Relaxed surfaces of Si7V6As5 (Cmm2)

Miller indices refer to the conventional cell with roughly a = 4.8 Å, b = 14.3 Å, c = 7.4 Å. A slab's termination, or an adsorbate's site, needn't be the most stable one. Unless it was free, the lattice is the bulk crystal's, which may come from another functional.

A (001) slab (10 As, 14 Si and 12 V atoms), relaxed in RPBE with the first 18 atoms held:
36
Lattice="4.8227 0 0 -2.4114 7.2343 0 0 0 27.9862" pbc="T T F"
As 2.411 0 6.109
As 0 2.411 6.103
As 2.411 4.823 6.103
V 0 0 7.115
V 2.411 2.41 7.107
V 0 4.824 7.107
Si 1.204 1.204 9.008
Si 3.619 1.204 9.008
Si -1.206 3.617 8.994
Si 1.206 3.617 8.994
Si -1.207 6.03 9.008
Si 1.207 6.03 9.008
V 2.411 0 10.898
V 0 2.413 10.896
V 2.411 4.821 10.896
Si 0 0 11.922
As 2.411 2.396 11.903
As 0 4.838 11.903
As 2.411 0 13.579
As 0 2.365 13.599
As 2.411 4.87 13.599
V 0 0 14.646
V 2.411 2.421 14.63
V 0 4.813 14.63
Si 1.208 1.21 16.537
Si 3.615 1.21 16.537
Si -1.206 3.617 16.535
Si 1.206 3.617 16.535
Si -1.203 6.024 16.537
Si 1.203 6.024 16.537
V 2.411 0 18.427
V 0 2.441 18.423
V 2.411 4.793 18.423
Si 0 0 18.964
As 2.411 2.398 19.514
As 0 4.836 19.514

A (001) slab with H added as an adsorbate (20 As, 1 H, 28 Si and 24 V atoms), relaxed in RPBE with the first 36 atoms held:
73
Lattice="2.4114 7.2343 0 -9.6455 0 0 0 0 27.9862" pbc="T T F"
As -7.234 0 6.109
As -2.411 0 6.109
As -4.823 2.411 6.103
As 0 2.411 6.103
As -7.234 4.823 6.103
As -2.411 4.823 6.103
V -4.823 0 7.115
V 0 0 7.115
V -7.234 2.41 7.107
V -2.411 2.41 7.107
V -4.823 4.824 7.107
V 0 4.824 7.107
Si -8.441 1.204 9.008
Si -6.027 1.204 9.008
Si -3.619 1.204 9.008
Si -1.204 1.204 9.008
Si -6.028 3.617 8.994
Si -3.617 3.617 8.994
Si -1.206 3.617 8.994
Si 1.206 3.617 8.994
Si -6.03 6.03 9.008
Si -3.616 6.03 9.008
Si -1.207 6.03 9.008
Si 1.207 6.03 9.008
V -7.234 0 10.898
V -2.411 0 10.898
V -4.823 2.413 10.896
V 0 2.413 10.896
V -7.234 4.821 10.896
V -2.411 4.821 10.896
Si -4.823 0 11.922
Si 0 0 11.922
As -7.234 2.396 11.903
As -2.411 2.396 11.903
As -4.823 4.838 11.903
As 0 4.838 11.903
As -7.235 0 13.579
As -2.411 0 13.579
As -4.823 2.364 13.596
As 0 2.365 13.598
As -7.234 4.869 13.598
As -2.411 4.871 13.596
V -4.823 0 14.643
V 0 0 14.639
V -7.236 2.418 14.629
V -2.41 2.421 14.631
V -4.824 4.814 14.631
V 0.002 4.816 14.629
Si -8.442 1.207 16.537
Si -6.034 1.21 16.532
Si -3.612 1.209 16.531
Si -1.203 1.206 16.537
Si -6.031 3.619 16.534
Si -3.617 3.617 16.534
Si -1.203 3.616 16.534
Si 1.206 3.617 16.533
Si -6.031 6.028 16.537
Si -3.622 6.025 16.531
Si -1.2 6.025 16.532
Si 1.208 6.027 16.537
V -2.389 0.004 18.425
V -4.83 2.435 18.427
V 0.004 2.427 18.422
V -7.238 4.808 18.422
V -2.404 4.799 18.427
V -4.845 7.23 18.425
Si -4.823 0 18.905
Si 0 0 19.405
As -7.266 2.36 19.475
As -2.379 2.373 19.471
As -4.855 4.862 19.471
As 0.032 4.874 19.475
H 0 0 20.919

A (001) slab with H added as an adsorbate (20 As, 1 H, 28 Si and 24 V atoms), relaxed in RPBE with the first 36 atoms held:
73
Lattice="2.4114 7.2343 0 -9.6455 0 0 0 0 27.9862" pbc="T T F"
As -7.234 0 6.109
As -2.411 0 6.109
As -4.823 2.411 6.103
As 0 2.411 6.103
As -7.234 4.823 6.103
As -2.411 4.823 6.103
V -4.823 0 7.115
V 0 0 7.115
V -7.234 2.41 7.107
V -2.411 2.41 7.107
V -4.823 4.824 7.107
V 0 4.824 7.107
Si -8.441 1.204 9.008
Si -6.027 1.204 9.008
Si -3.619 1.204 9.008
Si -1.204 1.204 9.008
Si -6.028 3.617 8.994
Si -3.617 3.617 8.994
Si -1.206 3.617 8.994
Si 1.206 3.617 8.994
Si -6.03 6.03 9.008
Si -3.616 6.03 9.008
Si -1.207 6.03 9.008
Si 1.207 6.03 9.008
V -7.234 0 10.898
V -2.411 0 10.898
V -4.823 2.413 10.896
V 0 2.413 10.896
V -7.234 4.821 10.896
V -2.411 4.821 10.896
Si -4.823 0 11.922
Si 0 0 11.922
As -7.234 2.396 11.903
As -2.411 2.396 11.903
As -4.823 4.838 11.903
As 0 4.838 11.903
As -7.234 0 13.575
As -2.412 0.001 13.579
As -4.822 2.363 13.594
As 0 2.365 13.595
As -7.234 4.873 13.597
As -2.411 4.873 13.6
V -4.824 0.003 14.648
V 0.001 0.002 14.648
V -7.234 2.421 14.622
V -2.411 2.42 14.628
V -4.822 4.816 14.626
V 0 4.815 14.626
Si -8.438 1.211 16.534
Si -6.03 1.21 16.533
Si -3.614 1.21 16.532
Si -1.208 1.211 16.533
Si -6.027 3.619 16.524
Si -3.616 3.621 16.53
Si -1.206 3.621 16.531
Si 1.204 3.619 16.524
Si -6.026 6.026 16.531
Si -3.619 6.025 16.536
Si -1.203 6.026 16.536
Si 1.203 6.026 16.533
V -4.803 2.449 18.431
V -0.02 2.451 18.43
V -7.233 4.813 18.416
V -2.411 4.798 18.413
V -4.827 7.209 18.434
V 0.001 7.23 18.419
Si -4.826 0.002 18.987
Si 0.001 0.018 18.989
As -7.232 2.415 19.473
As -2.416 2.404 19.501
As -4.83 4.835 19.544
As 0.01 4.84 19.54
H -7.235 2.448 21.004

A (001) slab with S added as an adsorbate (20 As, 1 S, 28 Si and 24 V atoms), relaxed in RPBE with the first 36 atoms held:
73
Lattice="2.4114 7.2343 0 -9.6455 0 0 0 0 27.9862" pbc="T T F"
As -7.234 0 6.109
As -2.411 0 6.109
As -4.823 2.411 6.103
As 0 2.411 6.103
As -7.234 4.823 6.103
As -2.411 4.823 6.103
V -4.823 0 7.115
V 0 0 7.115
V -7.234 2.41 7.107
V -2.411 2.41 7.107
V -4.823 4.824 7.107
V 0 4.824 7.107
Si -8.441 1.204 9.008
Si -6.027 1.204 9.008
Si -3.619 1.204 9.008
Si -1.204 1.204 9.008
Si -6.028 3.617 8.994
Si -3.617 3.617 8.994
Si -1.206 3.617 8.994
Si 1.206 3.617 8.994
Si -6.03 6.03 9.008
Si -3.616 6.03 9.008
Si -1.207 6.03 9.008
Si 1.207 6.03 9.008
V -7.234 0 10.898
V -2.411 0 10.898
V -4.823 2.413 10.896
V 0 2.413 10.896
V -7.234 4.821 10.896
V -2.411 4.821 10.896
Si -4.823 0 11.922
Si 0 0 11.922
As -7.234 2.396 11.903
As -2.411 2.396 11.903
As -4.823 4.838 11.903
As 0 4.838 11.903
As -4.829 2.361 13.597
As 0.008 2.368 13.596
As -7.235 4.871 13.599
As -2.415 4.872 13.59
As -4.82 7.233 13.578
As 0.005 7.233 13.572
V -9.637 0.006 14.643
V -2.411 2.42 14.606
V -4.829 4.812 14.619
V 0.001 4.817 14.62
V -2.414 7.232 14.649
V -7.236 2.42 14.655
Si -3.606 1.205 16.517
Si -1.204 1.218 16.502
Si -3.626 3.602 16.502
Si -1.213 3.628 16.51
Si -6.023 6.022 16.503
Si -3.619 6.004 16.524
Si -1.199 6.022 16.538
Si 1.202 6.033 16.515
Si -8.43 1.214 16.605
Si -6.025 1.195 16.56
Si -6.035 3.609 16.596
Si 1.2 3.628 16.561
V -2.37 0.03 18.399
V -4.756 2.368 18.428
V -0.102 2.492 18.445
V -2.445 4.743 18.414
V -7.246 4.901 18.444
V -4.77 7.107 18.451
Si -9.584 0.097 18.906
Si -2.313 7.137 19.091
As -4.855 4.768 19.399
As -2.411 2.37 19.482
As -0.117 5.011 19.725
As -8.111 3.269 20.179
S -6.022 1.158 20.253

A (001) slab with S added as an adsorbate (20 As, 1 S, 28 Si and 24 V atoms), relaxed in RPBE with the first 36 atoms held:
73
Lattice="2.4114 7.2343 0 -9.6455 0 0 0 0 27.9862" pbc="T T F"
As -7.234 0 6.109
As -2.411 0 6.109
As -4.823 2.411 6.103
As 0 2.411 6.103
As -7.234 4.823 6.103
As -2.411 4.823 6.103
V -4.823 0 7.115
V 0 0 7.115
V -7.234 2.41 7.107
V -2.411 2.41 7.107
V -4.823 4.824 7.107
V 0 4.824 7.107
Si -8.441 1.204 9.008
Si -6.027 1.204 9.008
Si -3.619 1.204 9.008
Si -1.204 1.204 9.008
Si -6.028 3.617 8.994
Si -3.617 3.617 8.994
Si -1.206 3.617 8.994
Si 1.206 3.617 8.994
Si -6.03 6.03 9.008
Si -3.616 6.03 9.008
Si -1.207 6.03 9.008
Si 1.207 6.03 9.008
V -7.234 0 10.898
V -2.411 0 10.898
V -4.823 2.413 10.896
V 0 2.413 10.896
V -7.234 4.821 10.896
V -2.411 4.821 10.896
Si -4.823 0 11.922
Si 0 0 11.922
As -7.234 2.396 11.903
As -2.411 2.396 11.903
As -4.823 4.838 11.903
As 0 4.838 11.903
As -7.235 -0.001 13.574
As -2.41 0.001 13.574
As -4.824 2.36 13.591
As 0.007 2.365 13.599
As -7.241 4.869 13.599
As -2.41 4.874 13.591
V -4.823 0 14.636
V 0 0 14.644
V -7.234 2.417 14.643
V -2.405 2.426 14.609
V -4.829 4.809 14.609
V 0 4.818 14.643
Si -3.612 1.211 16.505
Si -1.2 1.222 16.498
Si -3.617 3.617 16.482
Si 1.206 3.617 16.55
Si -6.034 6.013 16.498
Si -3.622 6.023 16.505
Si -8.426 1.201 16.579
Si -6.023 1.197 16.563
Si -6.024 3.599 16.571
Si -1.21 3.635 16.571
Si -1.211 6.037 16.563
Si 1.192 6.034 16.579
V -2.436 0.125 18.426
V -4.723 2.39 18.428
V -2.511 4.844 18.428
V -4.798 7.109 18.426
V -0.033 2.429 18.465
V -7.202 4.806 18.465
Si 0 0 18.917
Si -4.823 0 19.35
As -2.35 2.471 19.407
As -4.884 4.763 19.407
S 1.206 3.617 20.036
As -6.442 1.571 20.157
As -0.792 5.663 20.157

A (001) slab (20 As, 28 Si and 24 V atoms), relaxed in RPBE with the first 36 atoms held:
72
Lattice="2.4114 7.2343 0 -9.6455 0 0 0 0 27.9862" pbc="T T F"
As -7.234 0 6.109
As -2.411 0 6.109
As -4.823 2.411 6.103
As 0 2.411 6.103
As -7.234 4.823 6.103
As -2.411 4.823 6.103
V -4.823 0 7.115
V 0 0 7.115
V -7.234 2.41 7.107
V -2.411 2.41 7.107
V -4.823 4.824 7.107
V 0 4.824 7.107
Si -8.441 1.204 9.008
Si -6.027 1.204 9.008
Si -3.619 1.204 9.008
Si -1.204 1.204 9.008
Si -6.028 3.617 8.994
Si -3.617 3.617 8.994
Si -1.206 3.617 8.994
Si 1.206 3.617 8.994
Si -6.03 6.03 9.008
Si -3.616 6.03 9.008
Si -1.207 6.03 9.008
Si 1.207 6.03 9.008
V -7.234 0 10.898
V -2.411 0 10.898
V -4.823 2.413 10.896
V 0 2.413 10.896
V -7.234 4.821 10.896
V -2.411 4.821 10.896
Si -4.823 0 11.922
Si 0 0 11.922
As -7.234 2.396 11.903
As -2.411 2.396 11.903
As -4.823 4.838 11.903
As 0 4.838 11.903
As -7.234 0 13.579
As -2.411 0 13.58
As -4.823 2.363 13.598
As 0 2.363 13.598
As -7.234 4.871 13.598
As -2.411 4.871 13.599
V -4.823 0 14.647
V 0 0 14.647
V -7.234 2.42 14.628
V -2.411 2.42 14.629
V -4.822 4.813 14.629
V 0.001 4.813 14.629
Si -8.437 1.21 16.536
Si -6.031 1.209 16.536
Si -3.614 1.209 16.536
Si -1.208 1.209 16.537
Si -8.439 3.616 16.533
Si -6.028 3.617 16.533
Si -3.616 3.616 16.534
Si -1.205 3.617 16.533
Si -6.025 6.024 16.537
Si -3.619 6.024 16.536
Si -1.203 6.024 16.537
Si 1.204 6.023 16.536
V -7.234 0 18.428
V -4.823 2.44 18.422
V 0 2.44 18.422
V -7.233 4.791 18.422
V -2.409 4.793 18.423
V 0.001 7.233 18.428
Si -7.233 7.233 18.963
Si -2.41 7.233 18.964
As -7.234 2.395 19.51
As -2.411 2.395 19.51
As -4.822 4.836 19.51
As 0.001 4.837 19.512
